Relaxed structures: Cmc21 Ag2GeS3(100) on Pnma GeS(100)

2 cells of Ag2GeS3(100) on 6 of GeS(100), with [010] along [010]; the film is strained by +3.0% and +2.9% in the plane and −3.9% along its normal. The learned potential PET-MAD placed the film on the substrate, for up to three pairs of terminations. DFT then relaxed up to 6 Å on each side of the interface, with the rest of the substrate held and the rest of the film rigid, and the same atoms of each slab alone.

The interface (32 Ag, 76 Ge and 108 S atoms), relaxed in r2SCAN+rVV10:
216
Lattice="7.2042 0 0 0 13.2279 0 0 0 60.48" pbc="T T F"
Ge 2.701 2.646 6.599
Ge 6.303 2.646 6.599
Ge 2.701 7.055 6.599
Ge 6.303 7.055 6.599
Ge 2.701 11.465 6.599
Ge 6.303 11.465 6.599
S 0.903 4.247 6.909
S 4.505 4.247 6.909
S 0.903 8.656 6.909
S 4.505 8.656 6.909
S 0.903 13.065 6.909
S 4.505 13.065 6.909
S 2.705 2.056 8.94
S 6.307 2.056 8.94
S 2.705 6.465 8.94
S 6.307 6.465 8.94
S 2.705 10.875 8.94
S 6.307 10.875 8.94
Ge 0.904 0.457 9.242
Ge 4.506 0.457 9.242
Ge 0.904 4.867 9.242
Ge 4.506 4.867 9.242
Ge 0.904 9.276 9.242
Ge 4.506 9.276 9.242
Ge 2.702 3.83 11.963
Ge 6.304 3.83 11.963
Ge 2.702 8.24 11.963
Ge 6.304 8.24 11.963
Ge 2.702 12.649 11.963
Ge 6.304 12.649 11.963
S 0.9 2.235 12.259
S 4.503 2.235 12.259
S 0.9 6.644 12.259
S 4.503 6.644 12.259
S 0.9 11.054 12.259
S 4.503 11.054 12.259
S 2.702 0.03 14.328
S 6.304 0.03 14.328
S 2.702 4.44 14.328
S 6.304 4.44 14.328
S 2.702 8.849 14.328
S 6.304 8.849 14.328
Ge 0.9 1.626 14.624
Ge 4.503 1.626 14.624
Ge 0.9 6.035 14.624
Ge 4.503 6.035 14.624
Ge 0.9 10.444 14.624
Ge 4.503 10.444 14.624
Ge 2.702 2.784 17.223
Ge 6.304 2.784 17.223
Ge 2.702 7.193 17.223
Ge 6.304 7.193 17.223
Ge 2.702 11.602 17.223
Ge 6.304 11.602 17.223
S 0.9 4.379 17.518
S 4.503 4.379 17.518
S 0.9 8.788 17.518
S 4.503 8.788 17.518
S 0.9 13.197 17.518
S 4.503 13.197 17.518
S 2.702 2.174 19.588
S 6.304 2.174 19.588
S 2.702 6.584 19.588
S 6.304 6.584 19.588
S 2.702 10.993 19.588
S 6.304 10.993 19.588
Ge 0.9 0.579 19.883
Ge 4.503 0.579 19.883
Ge 0.9 4.988 19.883
Ge 4.503 4.988 19.883
Ge 0.9 9.398 19.883
Ge 4.503 9.398 19.883
Ge 2.702 3.83 22.482
Ge 6.304 3.83 22.482
Ge 2.702 8.24 22.482
Ge 6.304 8.24 22.482
Ge 2.702 12.649 22.482
Ge 6.304 12.649 22.482
S 0.9 2.235 22.778
S 4.503 2.235 22.778
S 0.9 6.644 22.778
S 4.503 6.644 22.778
S 0.9 11.054 22.778
S 4.503 11.054 22.778
S 2.702 0.03 24.847
S 6.304 0.03 24.847
S 2.702 4.44 24.847
S 6.304 4.44 24.847
S 2.702 8.849 24.847
S 6.304 8.849 24.847
Ge 0.9 1.626 25.143
Ge 4.503 1.626 25.143
Ge 0.9 6.035 25.143
Ge 4.503 6.035 25.143
Ge 0.9 10.444 25.143
Ge 4.503 10.444 25.143
Ge 2.699 11.539 27.83
Ge 6.314 11.562 27.768
Ge 2.713 2.69 27.871
Ge 6.287 2.701 27.886
Ge 2.701 7.089 27.862
Ge 6.325 7.084 27.866
S 0.902 4.293 28.031
S 4.513 8.698 28.046
S 4.498 13.135 28.047
S 0.908 13.154 28.136
S 0.907 8.684 28.177
S 4.498 4.301 28.295
S 6.3 10.955 30.111
S 2.69 2.078 30.215
S 6.306 2.085 30.231
S 2.701 6.534 30.242
S 6.335 6.486 30.247
S 2.718 10.921 30.197
Ge 0.94 4.806 30.419
Ge 4.531 9.323 30.366
Ge 4.489 0.441 30.454
Ge 0.894 0.493 30.497
Ge 0.888 9.369 30.524
Ge 4.497 5.029 30.583
Ag 4.768 4.106 33.052
S 4.387 7.99 33.207
S 0.221 11.299 33.234
S 4.63 1.57 33.282
S 0.022 4.896 33.323
Ag 6.798 0.428 33.663
Ag 5.292 10.206 33.8
Ag 6.73 7.31 33.853
S 1.379 1.855 34.941
Ge 3.507 0.95 35.042
S 3.275 5.12 35.021
S 3.371 11.778 34.962
Ge 1.143 4.231 35.056
Ge 3.435 7.489 35.099
Ge 1.273 10.846 35.089
S 1.359 8.466 35.177
Ag 6.996 0.724 36.72
Ag 4.88 3.955 36.709
Ag 4.954 10.625 36.752
S 4.557 1.434 36.894
S 0.101 4.678 36.922
Ag 6.877 7.171 36.872
S 4.545 8.09 36.892
S 0.164 11.419 36.888
S 0.975 1.442 38.911
S 3.728 4.752 38.904
S 0.975 8.056 38.911
S 3.728 11.366 38.904
Ag 3.36 0.669 39.068
Ag 1.336 3.952 39.06
Ag 3.36 7.283 39.068
Ag 1.336 10.566 39.06
Ge 7.095 0.893 40.719
S 4.995 1.855 40.717
Ge 4.8 4.223 40.721
S 6.904 5.154 40.72
Ge 7.095 7.507 40.719
S 4.995 8.469 40.717
Ge 4.8 10.837 40.721
S 6.904 11.768 40.72
Ag 3.366 0.677 42.366
Ag 1.338 3.946 42.372
Ag 3.366 7.291 42.366
Ag 1.338 10.559 42.372
S 0.977 1.436 42.529
S 3.722 4.759 42.532
S 0.977 8.049 42.529
S 3.722 11.373 42.532
S 4.577 1.442 44.538
S 0.126 4.752 44.532
S 4.577 8.056 44.538
S 0.126 11.366 44.532
Ag 6.962 0.669 44.695
Ag 4.938 3.952 44.687
Ag 6.962 7.283 44.695
Ag 4.938 10.566 44.687
Ge 3.493 0.893 46.346
S 1.393 1.855 46.344
Ge 1.198 4.223 46.348
S 3.302 5.154 46.347
Ge 3.493 7.507 46.346
S 1.393 8.469 46.344
Ge 1.198 10.837 46.348
S 3.302 11.768 46.347
Ag 6.968 0.677 47.993
Ag 4.94 3.946 47.999
Ag 6.968 7.291 47.993
Ag 4.94 10.559 47.999
S 4.579 1.436 48.156
S 0.12 4.759 48.159
S 4.579 8.049 48.156
S 0.12 11.373 48.159
S 0.947 1.422 50.199
Ag 1.371 3.929 50.248
S 3.759 4.726 50.192
S 0.947 8.036 50.199
Ag 1.371 10.543 50.248
S 3.759 11.34 50.192
Ag 3.332 0.616 50.255
Ag 3.332 7.23 50.255
Ge 7.081 0.886 52.035
S 4.978 1.827 52.005
Ge 4.821 4.194 52.034
S 6.922 5.132 52.004
Ge 7.081 7.5 52.035
S 4.978 8.441 52.005
Ge 4.821 10.808 52.034
S 6.922 11.746 52.004
Ag 3.107 0.432 53.197
Ag 1.59 3.734 53.202
Ag 3.107 7.046 53.197
Ag 1.59 10.348 53.202
S 0.922 1.422 53.86
S 3.775 4.733 53.859
S 0.922 8.036 53.86
S 3.775 11.347 53.859

The strained slab of Cmc21 Ag2GeS3(100) alone (32 Ag, 16 Ge and 48 S atoms), relaxed in r2SCAN+rVV10:
96
Lattice="7.2042 0 0 0 13.2279 0 0 0 34.56" pbc="T T F"
S 0.177 4.697 6.95
S 0.177 11.311 6.95
S 4.521 1.391 6.951
S 4.521 8.005 6.951
Ag 6.692 0.376 7.633
Ag 5.208 3.685 7.634
Ag 6.692 6.99 7.633
Ag 5.208 10.299 7.634
Ge 3.473 0.86 8.776
S 1.37 1.785 8.796
Ge 1.225 4.167 8.775
S 3.328 5.092 8.799
Ge 3.473 7.473 8.776
S 1.37 8.399 8.796
Ge 1.225 10.781 8.775
S 3.328 11.706 8.799
Ag 6.945 0.602 10.565
S 4.545 1.388 10.619
Ag 4.962 3.902 10.568
S 0.153 4.7 10.617
Ag 6.945 7.216 10.565
S 4.545 8.002 10.619
Ag 4.962 10.516 10.568
S 0.153 11.313 10.617
S 0.97 1.409 12.659
S 3.723 4.719 12.653
S 0.97 8.023 12.659
S 3.723 11.333 12.653
Ag 3.355 0.636 12.816
Ag 1.33 3.919 12.808
Ag 3.355 7.25 12.816
Ag 1.33 10.533 12.808
Ge 7.089 0.86 14.467
S 4.99 1.822 14.465
Ge 4.795 4.19 14.469
S 6.898 5.122 14.469
Ge 7.089 7.474 14.467
S 4.99 8.436 14.465
Ge 4.795 10.804 14.469
S 6.898 11.736 14.469
Ag 3.361 0.644 16.114
Ag 1.332 3.913 16.12
Ag 3.361 7.258 16.114
Ag 1.332 10.527 16.12
S 0.972 1.403 16.277
S 3.716 4.726 16.28
S 0.972 8.017 16.277
S 3.716 11.341 16.28
S 4.572 1.409 18.286
S 0.121 4.719 18.28
S 4.572 8.023 18.286
S 0.121 11.333 18.28
Ag 6.957 0.636 18.444
Ag 4.933 3.919 18.435
Ag 6.957 7.25 18.444
Ag 4.933 10.533 18.435
Ge 3.487 0.86 20.095
S 1.388 1.822 20.093
Ge 1.193 4.19 20.097
S 3.296 5.122 20.096
Ge 3.487 7.474 20.095
S 1.388 8.436 20.093
Ge 1.193 10.804 20.097
S 3.296 11.736 20.096
Ag 6.963 0.644 21.741
Ag 4.934 3.913 21.747
Ag 6.963 7.258 21.741
Ag 4.934 10.527 21.747
S 4.574 1.403 21.904
S 0.114 4.726 21.907
S 4.574 8.017 21.904
S 0.114 11.341 21.907
S 0.941 1.389 23.947
S 3.754 4.693 23.941
S 0.941 8.003 23.947
S 3.754 11.307 23.941
Ag 3.327 0.583 24.004
Ag 1.366 3.896 23.997
Ag 3.327 7.197 24.004
Ag 1.366 10.51 23.997
Ge 7.076 0.853 25.783
S 4.973 1.794 25.754
Ge 4.816 4.161 25.783
S 6.917 5.099 25.752
Ge 7.076 7.467 25.783
S 4.973 8.408 25.754
Ge 4.816 10.775 25.783
S 6.917 11.713 25.752
Ag 3.102 0.399 26.946
Ag 3.102 7.013 26.946
Ag 1.584 3.701 26.95
Ag 1.584 10.315 26.95
S 0.917 1.389 27.609
S 3.769 4.7 27.607
S 0.917 8.003 27.609
S 3.769 11.314 27.607
